Relaxed surfaces of Mn2B2Al (Cmmm)

Miller indices refer to the conventional cell with roughly a = 2.9 Å, b = 11.1 Å, c = 2.8 Å. A slab's termination, or an adsorbate's site, needn't be the most stable one. Unless it was free, the lattice is the bulk crystal's, which may come from another functional.

A (010) slab (8 Al, 16 B and 16 Mn atoms, net moment 0.8 μB), relaxed in r2SCAN:
40
Lattice="2.9649 0 0 0 11.6824 0 0 0 25.3593" pbc="T T F"
Al 0 0.026 7.154
Al 0 2.895 7.154
Mn 1.482 1.46 8.741
Mn 1.482 4.37 8.694
Mn 1.482 7.302 8.681
Mn 1.482 10.233 8.694
B 0 5.842 9.401
B 0 8.761 9.401
B 0 0.011 9.453
B 0 2.91 9.453
B 1.482 5.836 10.348
B 1.482 8.767 10.348
B 1.482 0.006 10.397
B 1.482 2.915 10.397
Mn 0 7.302 11.045
Mn 0 1.46 11.098
Mn 0 4.384 11.057
Mn 0 10.219 11.057
Al 1.482 2.926 12.693
Al 1.482 5.836 12.666
Al 1.482 8.767 12.666
Al 1.482 11.677 12.693
Mn 0 1.46 14.315
Mn 0 4.378 14.303
Mn 0 7.302 14.261
Mn 0 10.225 14.303
B 1.482 2.926 15.011
B 1.482 5.847 14.962
B 1.482 8.756 14.962
B 1.482 11.677 15.011
B 0 5.852 15.906
B 0 8.751 15.906
B 0 0.001 15.958
B 0 2.919 15.958
Mn 1.482 7.302 16.618
Mn 1.482 1.46 16.679
Mn 1.482 4.392 16.665
Mn 1.482 10.211 16.665
Al 0 5.867 18.205
Al 0 8.736 18.205

A (010) slab (4 Al, 8 B and 8 Mn atoms), relaxed in r2SCAN with the first 6 atoms held:
20
Lattice="2.9649 0 0 0 5.8412 0 0 0 23.7615" pbc="T T F"
B 1.482 0 10.379
B 1.482 2.921 10.379
Mn 0 1.46 11.082
Mn 0 4.381 11.082
Al 1.482 0 12.68
Al 1.482 2.921 12.68
Al 0 0 7.146
Al 0 2.921 7.146
Mn 1.482 1.46 8.719
Mn 1.482 4.381 8.719
B 0 0 9.456
B 0 2.921 9.456
Mn 0 1.46 14.302
Mn 0 4.381 14.302
B 1.482 0 14.989
B 1.482 2.921 14.989
B 0 0 15.957
B 0 2.921 15.957
Mn 1.482 1.46 16.66
Mn 1.482 4.381 16.66

A (111) slab (12 Al, 24 B and 24 Mn atoms), relaxed in r2SCAN:
60
Lattice="5.7346 0 0 -1.5329 8.1812 0 0 0 25.3537" pbc="T T F"
B 2.802 3.72 7.166
B 2.036 7.811 7.166
Mn 3.806 1.861 7.261
Mn 3.04 5.952 7.261
Al 0.01 0.087 7.434
Al -0.756 4.178 7.434
B 2.239 0.485 7.801
Mn 1.177 2.427 7.828
B 1.472 4.576 7.801
Mn 0.411 6.518 7.828
B 2.724 1.597 9.152
B 1.958 5.688 9.152
Mn 3.045 3.79 9.341
Mn 2.278 7.88 9.341
Al 4.976 2.032 9.586
Al 4.209 6.123 9.586
Mn 1.163 0.25 9.865
Mn 0.396 4.34 9.865
B 1.46 2.432 10.032
B 0.694 6.523 10.032
B 1.98 3.594 11.235
B 1.213 7.685 11.235
Mn 3.049 1.673 11.349
Mn 2.283 5.764 11.349
Al 4.208 4.009 11.661
Al 3.441 8.099 11.661
Mn 0.393 2.255 11.94
Mn -0.373 6.345 11.94
B 1.458 0.341 12.074
B 0.691 4.431 12.074
B 1.977 1.505 13.28
B 1.211 5.596 13.28
Mn 2.275 3.681 13.413
Mn 1.509 7.772 13.413
Al 4.196 1.927 13.693
Al 3.429 6.018 13.693
Mn 0.386 0.172 14.004
Mn -0.381 4.263 14.004
B 0.689 2.342 14.119
B -0.077 6.433 14.119
B 1.208 3.504 15.321
B 0.442 7.595 15.321
Mn 2.273 1.596 15.489
Mn 1.506 5.687 15.489
Al 3.428 3.904 15.767
Al 2.661 7.995 15.767
Mn -0.376 2.147 16.013
Mn -1.142 6.237 16.013
B 0.711 0.249 16.202
B -0.055 4.339 16.202
Mn 1.491 3.509 17.526
Mn 0.725 7.599 17.526
B 1.197 1.36 17.553
B 0.43 5.451 17.553
Al 3.425 1.758 17.92
Al 2.659 5.849 17.92
Mn 4.597 4.075 18.093
Mn 3.831 8.166 18.093
B -0.134 2.216 18.187
B -0.9 6.306 18.187

A (041) slab (6 Al, 12 B and 12 Mn atoms, net moment 0.7 μB), relaxed in r2SCAN:
30
Lattice="2.9649 0 0 1.4824 8.0503 0 0 0 25.01" pbc="T T F"
B 1.482 0.057 7.199
Mn 2.965 5.911 7.28
Al 1.482 3.776 7.375
B 1.482 7.442 7.53
Mn 2.965 1.568 7.592
B 1.482 2.222 9.116
Mn 1.482 0.032 9.376
Al 1.482 5.921 9.468
Mn 2.965 3.761 9.63
B 2.965 1.571 9.821
B 1.483 4.356 11.154
Mn 1.482 2.173 11.327
Al 2.965 0.012 11.519
Mn 2.965 5.895 11.646
B 2.965 3.708 11.845
B 1.482 6.461 13.165
Mn 1.482 4.275 13.364
Al 2.965 2.108 13.491
Mn 2.965 7.996 13.683
B 2.965 5.814 13.856
B 2.965 0.548 15.189
Mn 1.482 6.409 15.38
Al 2.965 4.248 15.542
Mn 1.482 2.087 15.634
B 2.965 7.948 15.894
Mn 2.965 0.551 17.418
B 2.965 2.727 17.48
Al 2.965 6.393 17.635
Mn 1.482 4.258 17.73
B 1.482 2.062 17.811

A (101) slab (22 Al, 44 B and 44 Mn atoms), relaxed in r2SCAN:
110
Lattice="8.3236 0 0 0 11.0793 0 0 0 24.6833" pbc="T T F"
Al 4.065 0 7.001
Al 8.227 0 7.001
Mn 1.972 1.582 7.137
Mn 6.133 1.582 7.137
Mn 1.972 9.497 7.137
Mn 6.133 9.497 7.137
B 4.12 2.23 7.163
B 8.282 2.23 7.163
B 4.12 8.85 7.163
B 8.282 8.85 7.163
B 3.04 3.249 7.992
B 7.202 3.249 7.992
B 3.04 7.831 7.992
B 7.202 7.831 7.992
Mn 0.939 3.918 8.141
Mn 5.101 3.918 8.141
Al 3.036 5.54 8.061
Al 7.197 5.54 8.061
Mn 0.939 7.161 8.141
Mn 5.101 7.161 8.141
Al 2.016 0 9.223
Al 6.178 0 9.223
B 2.037 2.331 9.196
B 6.199 2.331 9.196
B 2.037 8.748 9.196
B 6.199 8.748 9.196
Mn 4.103 1.59 9.251
Mn 8.265 1.59 9.251
Mn 4.103 9.489 9.251
Mn 8.265 9.489 9.251
Mn 3.075 3.952 10.226
Mn 7.237 3.952 10.226
Al 0.979 5.54 10.216
Al 5.14 5.54 10.216
Mn 3.075 7.127 10.226
Mn 7.237 7.127 10.226
B 0.983 3.241 10.255
B 5.144 3.241 10.255
B 0.983 7.838 10.255
B 5.144 7.838 10.255
Al 4.105 0 11.323
Al 8.267 0 11.323
Mn 2.021 1.61 11.287
Mn 6.183 1.61 11.287
B 4.101 2.313 11.312
B 8.262 2.313 11.312
B 4.101 8.766 11.312
B 8.262 8.766 11.312
Mn 2.021 9.469 11.287
Mn 6.183 9.469 11.287
B 3.043 3.254 12.342
B 7.205 3.254 12.342
Mn 0.962 3.964 12.342
Mn 5.124 3.964 12.342
Al 3.043 5.54 12.342
Al 7.205 5.54 12.342
Mn 0.962 7.115 12.342
Mn 5.124 7.115 12.342
B 3.043 7.826 12.342
B 7.205 7.826 12.342
Al 1.981 0 13.36
Al 6.143 0 13.36
Mn 4.065 1.61 13.396
Mn 8.227 1.61 13.396
B 1.986 2.313 13.371
B 6.147 2.313 13.371
B 1.986 8.766 13.371
B 6.147 8.766 13.371
Mn 4.065 9.469 13.396
Mn 8.227 9.469 13.396
B 0.942 3.241 14.429
B 5.104 3.241 14.429
B 0.942 7.838 14.429
B 5.104 7.838 14.429
Mn 3.011 3.952 14.458
Mn 7.173 3.952 14.458
Al 0.946 5.54 14.467
Al 5.107 5.54 14.467
Mn 3.011 7.127 14.458
Mn 7.173 7.127 14.458
Mn 1.983 1.59 15.432
Mn 6.145 1.59 15.432
Mn 1.983 9.489 15.432
Mn 6.145 9.489 15.432
Al 4.07 0 15.46
Al 8.232 0 15.46
B 4.049 2.331 15.487
B 8.21 2.331 15.487
B 4.049 8.748 15.487
B 8.21 8.748 15.487
Mn 0.985 3.918 16.543
Mn 5.147 3.918 16.543
Mn 0.985 7.161 16.543
Mn 5.147 7.161 16.543
Al 3.05 5.54 16.623
Al 7.212 5.54 16.623
B 3.046 3.249 16.691
B 7.208 3.249 16.691
B 3.046 7.831 16.691
B 7.208 7.831 16.691
Mn 4.115 1.582 17.546
Mn 8.276 1.582 17.546
B 1.966 2.23 17.521
B 6.128 2.23 17.521
B 1.966 8.85 17.521
B 6.128 8.85 17.521
Mn 4.115 9.497 17.546
Mn 8.276 9.497 17.546
Al 2.021 0 17.682
Al 6.183 0 17.682

A (061) slab (14 Al, 28 B and 28 Mn atoms, net moment 1 μB), relaxed in r2SCAN:
70
Lattice="2.9649 0 0 0 20.7323 0 0 0 25.2054" pbc="T T F"
Al 0 2.391 7.142
B 1.482 9.097 7.612
B 0 19.501 7.604
Mn 1.482 0.325 7.685
Mn 0 10.658 7.671
Mn 1.482 6.952 8.119
B 0 8.504 8.065
Mn 0 17.366 8.105
B 1.482 18.914 8.058
Al 0 4.871 8.569
Al 1.482 15.307 8.614
B 1.482 11.572 9.037
B 0 1.186 9.088
Mn 1.482 2.793 9.248
Mn 0 13.195 9.224
Mn 1.482 9.495 9.747
Mn 0 19.845 9.749
B 1.482 0.693 9.897
B 0 11.075 9.861
Al 0 7.415 10.25
Al 1.482 17.77 10.267
B 0 3.709 10.613
B 1.482 14.106 10.619
Mn 1.482 5.313 10.77
Mn 0 15.693 10.843
Mn 0 1.602 11.241
Mn 1.482 11.998 11.196
B 1.482 3.216 11.418
B 0 13.591 11.427
Al 0 9.906 11.856
Al 1.482 20.247 11.853
B 0 6.169 12.173
B 1.482 16.55 12.236
Mn 1.482 7.789 12.388
Mn 0 18.148 12.414
Mn 0 4.07 12.791
Mn 1.482 14.428 12.818
B 1.482 5.667 12.969
B 0 16.048 13.032
Al 0 12.311 13.349
Al 1.482 1.971 13.352
B 0 8.626 13.778
B 1.482 19.001 13.787
Mn 1.482 10.22 14.009
Mn 0 20.615 13.965
Mn 0 6.524 14.363
Mn 1.482 16.904 14.436
B 1.482 8.111 14.586
B 0 18.509 14.592
Al 1.482 4.447 14.938
Al 0 14.802 14.955
B 1.482 0.792 15.309
B 0 11.143 15.344
Mn 0 2.372 15.457
Mn 1.482 12.722 15.458
Mn 0 9.022 15.981
Mn 1.482 19.424 15.957
B 0 0.299 16.118
B 1.482 10.645 16.168
Al 1.482 6.91 16.591
Al 0 17.346 16.636
B 1.482 3.303 17.148
Mn 0 4.851 17.101
B 0 13.713 17.141
Mn 1.482 15.265 17.086
Mn 1.482 1.16 17.52
Mn 0 11.56 17.535
B 0 2.717 17.602
B 1.482 13.12 17.594
Al 0 19.826 18.063

A (151) slab (14 Al, 28 B and 28 Mn atoms), relaxed in r2SCAN:
70
Lattice="8.1857 0 0 3.0943 7.7271 0 0 0 24.2268" pbc="T T F"
Mn 4.503 0.441 7.162
Mn 6.05 4.305 7.162
B 6.64 0.633 7.547
B 8.188 4.497 7.547
Al 2.061 1.423 7.553
B 5.815 2.098 7.609
Al 3.608 5.286 7.553
B 7.362 5.962 7.609
Mn 7.866 2.436 8.018
Mn 9.413 6.3 8.018
Mn 4.01 2.815 8.596
Mn 5.557 6.679 8.596
Al 0.065 0.006 8.914
Al 1.612 3.87 8.914
B 6.105 3.095 9.042
B 7.652 6.959 9.042
B 3.644 0.74 9.157
B 5.192 4.604 9.157
Mn 5.796 0.983 9.555
Mn 7.343 4.847 9.555
Mn 1.853 1.503 10.159
Mn 3.4 5.366 10.159
B 3.994 1.738 10.554
Al 7.654 2.487 10.615
B 3.096 3.237 10.637
B 5.542 5.601 10.554
Al 9.201 6.35 10.615
B 4.643 7.1 10.637
Mn 5.234 3.469 11.013
Mn 6.781 7.332 11.013
Mn 7.957 0.124 11.67
Mn 9.504 3.988 11.67
B 1.917 0.366 12.05
B 3.464 4.23 12.05
Al 5.565 1.117 12.113
Al 7.112 4.981 12.113
B 1.027 1.868 12.177
B 2.574 5.731 12.177
Mn 3.172 2.11 12.557
Mn 4.72 5.973 12.557
Mn 7.443 2.629 13.214
Mn 8.99 6.493 13.214
B 1.395 2.861 13.59
Al 5.023 3.611 13.612
B 2.942 6.725 13.59
Al 6.57 7.475 13.612
B 7.135 0.496 13.673
B 8.682 4.36 13.673
Mn 1.091 0.732 14.068
Mn 2.638 4.595 14.068
Mn 5.333 1.251 14.672
Mn 6.88 5.114 14.672
B 7.485 1.494 15.07
B 9.032 5.358 15.07
B 6.572 3.002 15.185
B 8.119 6.866 15.185
Al 2.878 2.228 15.312
Al 4.426 6.091 15.312
Mn 8.666 3.283 15.63
Mn 10.213 7.146 15.63
Mn 4.81 3.662 16.208
Mn 6.358 7.525 16.208
B 5.314 0.136 16.617
B 6.861 4 16.617
Al 0.882 0.812 16.673
B 4.489 1.601 16.68
Al 2.429 4.675 16.673
B 6.036 5.465 16.68
Mn 6.627 1.793 17.065
Mn 8.174 5.656 17.065
